Relaxed structures from a DFT study of Ta(NH) adsorbed on N-terminated ε-TaN(10-11)

They can include metastable forms and reference structures, such as a clean host or a free molecule. Learned potentials proposed many of the starting structures, and made any amorphous part.

A slab (HN49Ta49), relaxed in rev-vdW-DF2 with the first 56 atoms held:
99
Lattice="10.7408 0 0 0 10.4199 0 0 0 25" pbc="T T F"
N 3.712 1.023 6
N 9.083 3.628 6
N 3.712 6.233 6
N 9.083 8.838 6
Ta 5.541 0 6.553
Ta 0.17 2.605 6.553
Ta 5.541 5.21 6.553
Ta 0.17 7.815 6.553
Ta 2.224 0 6.961
N 7.594 0.559 6.961
Ta 7.594 2.605 6.961
N 2.224 3.164 6.961
Ta 2.224 5.21 6.961
N 7.594 5.769 6.961
Ta 7.594 7.815 6.961
N 2.224 8.374 6.961
Ta 9.648 0 7.369
Ta 4.277 2.605 7.369
Ta 9.648 5.21 7.369
Ta 4.277 7.815 7.369
N 0.735 1.023 7.922
N 6.106 3.628 7.922
N 0.735 6.233 7.922
N 6.106 8.838 7.922
N 5.292 1.023 8.447
N 10.662 3.628 8.447
N 5.292 6.233 8.447
N 10.662 8.838 8.447
Ta 7.12 0 9
Ta 1.75 2.605 9
Ta 7.12 5.21 9
Ta 1.75 7.815 9
Ta 3.803 0 9.408
N 9.174 0.559 9.408
Ta 9.174 2.605 9.408
N 3.803 3.164 9.408
Ta 3.803 5.21 9.408
N 9.174 5.769 9.408
Ta 9.174 7.815 9.408
N 3.803 8.374 9.408
Ta 0.486 0 9.816
Ta 5.857 2.605 9.816
Ta 0.486 5.21 9.816
Ta 5.857 7.815 9.816
N 2.315 1.023 10.369
N 7.685 3.628 10.369
N 2.315 6.233 10.369
N 7.685 8.838 10.369
N 6.872 1.023 10.894
N 1.501 3.628 10.894
N 6.872 6.233 10.894
N 1.501 8.838 10.894
Ta 8.7 0 11.447
Ta 3.33 2.605 11.447
Ta 8.7 5.21 11.447
Ta 3.33 7.815 11.447
N 0.007 0.549 11.844
Ta 0.014 2.593 11.849
N 5.39 3.164 11.845
Ta 0.025 7.792 11.849
Ta 5.391 0.001 11.862
Ta 5.392 5.2 11.862
N 0.01 5.754 11.858
N 5.385 8.377 11.858
Ta 7.449 2.591 12.283
Ta 2.063 5.218 12.265
Ta 7.442 7.814 12.268
Ta 2.059 10.409 12.261
N 3.88 1.021 12.788
N 9.272 3.625 12.805
N 3.9 6.236 12.806
N 9.281 8.824 12.787
N 3.024 3.621 13.33
N 8.402 6.203 13.341
N 3.05 8.825 13.341
N 8.436 0.981 13.351
Ta 4.876 2.65 13.879
Ta 10.364 5.2 13.936
Ta 4.981 7.854 13.937
Ta 10.354 10.407 13.913
Ta 6.882 0.002 14.3
N 1.621 0.551 14.335
Ta 1.497 2.573 14.254
N 6.97 3.194 14.322
Ta 6.846 5.251 14.298
N 1.634 5.803 14.318
Ta 1.498 7.815 14.271
N 7.025 8.406 14.332
Ta 3.695 0.058 14.588
Ta 3.723 5.256 14.605
Ta 9.094 7.84 14.594
Ta 9.106 2.57 14.712
N 0.061 3.577 15.147
N 5.363 6.242 15.158
N 0.004 8.783 15.161
N 5.316 1.052 15.319
Ta 6.7 2.315 16.11
N 8.447 2.705 16.785
H 9.274 2.757 17.38

A slab (HN49Ta49), relaxed in rev-vdW-DF2 with the first 56 atoms held:
99
Lattice="10.7408 0 0 0 10.4199 0 0 0 25" pbc="T T F"
N 3.712 1.023 6
N 9.083 3.628 6
N 3.712 6.233 6
N 9.083 8.838 6
Ta 5.541 0 6.553
Ta 0.17 2.605 6.553
Ta 5.541 5.21 6.553
Ta 0.17 7.815 6.553
Ta 2.224 0 6.961
N 7.594 0.559 6.961
Ta 7.594 2.605 6.961
N 2.224 3.164 6.961
Ta 2.224 5.21 6.961
N 7.594 5.769 6.961
Ta 7.594 7.815 6.961
N 2.224 8.374 6.961
Ta 9.648 0 7.369
Ta 4.277 2.605 7.369
Ta 9.648 5.21 7.369
Ta 4.277 7.815 7.369
N 0.735 1.023 7.922
N 6.106 3.628 7.922
N 0.735 6.233 7.922
N 6.106 8.838 7.922
N 5.292 1.023 8.447
N 10.662 3.628 8.447
N 5.292 6.233 8.447
N 10.662 8.838 8.447
Ta 7.12 0 9
Ta 1.75 2.605 9
Ta 7.12 5.21 9
Ta 1.75 7.815 9
Ta 3.803 0 9.408
N 9.174 0.559 9.408
Ta 9.174 2.605 9.408
N 3.803 3.164 9.408
Ta 3.803 5.21 9.408
N 9.174 5.769 9.408
Ta 9.174 7.815 9.408
N 3.803 8.374 9.408
Ta 0.486 0 9.816
Ta 5.857 2.605 9.816
Ta 0.486 5.21 9.816
Ta 5.857 7.815 9.816
N 2.315 1.023 10.369
N 7.685 3.628 10.369
N 2.315 6.233 10.369
N 7.685 8.838 10.369
N 6.872 1.023 10.894
N 1.501 3.628 10.894
N 6.872 6.233 10.894
N 1.501 8.838 10.894
Ta 8.7 0 11.447
Ta 3.33 2.605 11.447
Ta 8.7 5.21 11.447
Ta 3.33 7.815 11.447
N 0.02 0.574 11.805
Ta 5.387 5.202 11.846
Ta 0.01 2.607 11.863
N 5.387 3.161 11.86
N 0.011 5.76 11.871
Ta 0.029 7.799 11.867
N 5.379 8.373 11.855
Ta 5.392 10.414 11.852
Ta 7.444 2.613 12.274
Ta 2.062 5.207 12.267
Ta 7.436 7.809 12.26
Ta 2.082 10.41 12.257
N 3.919 1.023 12.794
N 9.255 3.634 12.822
N 3.896 6.228 12.788
N 9.281 8.833 12.81
N 8.427 0.981 13.323
N 3.041 3.609 13.335
N 3.031 8.794 13.349
N 8.411 6.211 13.371
Ta 10.39 0.013 13.846
Ta 4.985 2.618 13.947
Ta 4.954 7.84 13.923
Ta 10.335 5.192 13.952
N 1.665 0.586 14.303
Ta 1.501 2.599 14.265
N 6.98 3.223 14.291
Ta 6.844 5.217 14.262
N 1.611 5.805 14.32
Ta 1.473 7.818 14.305
N 6.97 8.404 14.286
Ta 6.936 0.001 14.415
Ta 3.748 0.033 14.598
Ta 3.71 5.253 14.595
Ta 8.993 7.915 14.637
Ta 9.062 2.491 14.683
N 5.349 0.993 15.197
N 10.728 3.526 15.165
N 5.355 6.199 15.157
N 0.038 8.901 15.357
N 8.124 1.138 16.071
Ta 9.495 10.087 16.354
H 7.439 1.442 16.779

A slab (HN49Ta49), relaxed in rev-vdW-DF2 with the first 56 atoms held:
99
Lattice="10.7408 0 0 0 10.4199 0 0 0 25" pbc="T T F"
N 3.712 1.023 6
N 9.083 3.628 6
N 3.712 6.233 6
N 9.083 8.838 6
Ta 5.541 0 6.553
Ta 0.17 2.605 6.553
Ta 5.541 5.21 6.553
Ta 0.17 7.815 6.553
Ta 2.224 0 6.961
N 7.594 0.559 6.961
Ta 7.594 2.605 6.961
N 2.224 3.164 6.961
Ta 2.224 5.21 6.961
N 7.594 5.769 6.961
Ta 7.594 7.815 6.961
N 2.224 8.374 6.961
Ta 9.648 0 7.369
Ta 4.277 2.605 7.369
Ta 9.648 5.21 7.369
Ta 4.277 7.815 7.369
N 0.735 1.023 7.922
N 6.106 3.628 7.922
N 0.735 6.233 7.922
N 6.106 8.838 7.922
N 5.292 1.023 8.447
N 10.662 3.628 8.447
N 5.292 6.233 8.447
N 10.662 8.838 8.447
Ta 7.12 0 9
Ta 1.75 2.605 9
Ta 7.12 5.21 9
Ta 1.75 7.815 9
Ta 3.803 0 9.408
N 9.174 0.559 9.408
Ta 9.174 2.605 9.408
N 3.803 3.164 9.408
Ta 3.803 5.21 9.408
N 9.174 5.769 9.408
Ta 9.174 7.815 9.408
N 3.803 8.374 9.408
Ta 0.486 0 9.816
Ta 5.857 2.605 9.816
Ta 0.486 5.21 9.816
Ta 5.857 7.815 9.816
N 2.315 1.023 10.369
N 7.685 3.628 10.369
N 2.315 6.233 10.369
N 7.685 8.838 10.369
N 6.872 1.023 10.894
N 1.501 3.628 10.894
N 6.872 6.233 10.894
N 1.501 8.838 10.894
Ta 8.7 0 11.447
Ta 3.33 2.605 11.447
Ta 8.7 5.21 11.447
Ta 3.33 7.815 11.447
N 0.004 5.773 11.845
Ta 5.404 10.392 11.85
N 0.016 0.554 11.853
Ta 0.028 2.594 11.864
N 5.381 3.164 11.855
Ta 5.374 5.208 11.862
Ta 0.02 7.811 11.856
N 5.392 8.351 11.867
Ta 2.081 0.005 12.261
Ta 7.432 2.602 12.266
Ta 2.056 5.2 12.269
Ta 7.45 7.818 12.279
N 3.928 1.011 12.783
N 9.259 3.617 12.785
N 3.877 6.239 12.805
N 9.273 8.833 12.805
N 8.419 1.003 13.336
N 3.069 3.592 13.35
N 3.07 8.832 13.318
N 8.391 6.2 13.375
Ta 10.347 0.033 13.925
Ta 4.987 2.58 13.93
Ta 10.272 5.193 13.878
Ta 4.985 7.784 13.942
N 1.674 0.574 14.327
Ta 1.543 2.582 14.298
N 7.002 3.167 14.336
Ta 6.828 5.177 14.276
N 1.556 5.845 14.27
Ta 1.53 7.888 14.267
N 7.016 8.388 14.338
Ta 6.89 10.399 14.272
Ta 3.737 0.031 14.592
Ta 9.114 2.625 14.595
Ta 3.638 5.174 14.696
Ta 9.107 7.846 14.661
N 0.049 8.861 15.127
N 5.395 0.956 15.164
N 5.347 6.139 15.166
N 0.02 3.573 15.398
N 10.076 6.258 15.795
Ta 1.117 5.043 16.11
H 9.342 5.758 16.332
